Relaxed structures: Cs2OsCl6

One point defect at a time was put into Cs2OsCl6: Cl vacancy; Cs vacancy; Os vacancy. The perfect cell has 36 atoms. Its lattice was held, and the atoms relaxed.

Cs2OsCl6 (Fm-3m), spin-polarized, relaxed in PBEsol (VASP):
{"group": "Fm-3m", "cell": {"a": 10.139}, "sites": [["Cl", "24e", 0, 0, 0.2299], ["Cs", "8c", 0.25, 0.25, 0.25], ["Os", "4a", 0, 0, 0]]}

A neutral Cl vacancy in Cs2OsCl6 (Fm-3m), 36-atom cell, spin-polarized, relaxed in r2SCAN (VASP):
{"group": "P4mm", "cell": {"a": 10.279, "c": 10.279}, "sites": [["Cl", "1a", 0, 0, 0.2298], ["Cl", "1a", 0, 0, 0.7681], ["Cl", "1b", 0.5, 0.5, 0.7708], ["Cl", "2c", 0, 0.5, 0.2681], ["Cl", "2c", 0, 0.5, 0.7282], ["Cl", "4e", 0, 0.2283, 0.9988], ["Cl", "4e", 0, 0.2735, 0.4994], ["Cl", "4f", 0.2303, 0.5, 0.4972], ["Cl", "4f", 0.2729, 0.5, 0.0085], ["Cs", "4d", 0.2449, 0.2449, 0.2495], ["Cs", "4d", 0.2513, 0.2513, 0.752], ["Os", "1a", 0, 0, 0.9983], ["Os", "1b", 0.5, 0.5, 0.9928], ["Os", "2c", 0, 0.5, 0.4981]]}

A neutral Cl vacancy in Cs2OsCl6 (Fm-3m), 36-atom cell, spin-polarized, relaxed in PBEsol (VASP):
{"group": "P4mm", "cell": {"a": 10.139, "c": 10.139}, "sites": [["Cl", "1a", 0, 0, 0.2307], ["Cl", "1a", 0, 0, 0.7695], ["Cl", "1b", 0.5, 0.5, 0.7622], ["Cl", "2c", 0, 0.5, 0.2694], ["Cl", "2c", 0, 0.5, 0.7299], ["Cl", "4e", 0, 0.2303, 0], ["Cl", "4e", 0, 0.2697, 0.5008], ["Cl", "4f", 0.2308, 0.5, 0.4982], ["Cl", "4f", 0.2727, 0.5, 0.0052], ["Cs", "4d", 0.243, 0.243, 0.2526], ["Cs", "4d", 0.2476, 0.2476, 0.7497], ["Os", "1a", 0, 0, 0.9995], ["Os", "1b", 0.5, 0.5, 0.9834], ["Os", "2c", 0, 0.5, 0.5001]]}

A neutral Cs vacancy in Cs2OsCl6 (Fm-3m), 36-atom cell, spin-polarized, relaxed in r2SCAN (VASP):
{"group": "P-43m", "cell": {"a": 10.279}, "sites": [["Cl", "12i", 0.0235, 0.2513, 0.7487], ["Cl", "12i", 0.2508, 0.2508, 0.5213], ["Cs", "1b", 0.5, 0.5, 0.5], ["Cs", "3c", 0, 0.5, 0.5], ["Cs", "3d", 0, 0, 0.5], ["Os", "4e", 0.2496, 0.2496, 0.7504]]}

A neutral Cs vacancy in Cs2OsCl6 (Fm-3m), 36-atom cell, spin-polarized, relaxed in PBEsol (VASP):
{"group": "P-43m", "cell": {"a": 10.139}, "sites": [["Cl", "12i", 0.0223, 0.2517, 0.7483], ["Cl", "12i", 0.2512, 0.2512, 0.5193], ["Cs", "1b", 0.5, 0.5, 0.5], ["Cs", "3c", 0, 0.5, 0.5], ["Cs", "3d", 0, 0, 0.5], ["Os", "4e", 0.2502, 0.2502, 0.7498]]}

A neutral Os vacancy in Cs2OsCl6 (Fm-3m), 36-atom cell, spin-polarized, relaxed in r2SCAN (VASP):
{"group": "Pm-3m", "cell": {"a": 10.279}, "sites": [["Cl", "6e", 0, 0, 0.2939], ["Cl", "6f", 0.226, 0.5, 0.5], ["Cl", "12h", 0, 0.275, 0.5], ["Cs", "8g", 0.2293, 0.2293, 0.2293], ["Os", "3c", 0, 0.5, 0.5]]}

A neutral Os vacancy in Cs2OsCl6 (Fm-3m), 36-atom cell, spin-polarized, relaxed in PBEsol (VASP):
{"group": "Pm-3m", "cell": {"a": 10.139}, "sites": [["Cl", "6e", 0, 0, 0.2935], ["Cl", "6f", 0.2276, 0.5, 0.5], ["Cl", "12h", 0, 0.2727, 0.5], ["Cs", "8g", 0.2293, 0.2293, 0.2293], ["Os", "3c", 0, 0.5, 0.5]]}
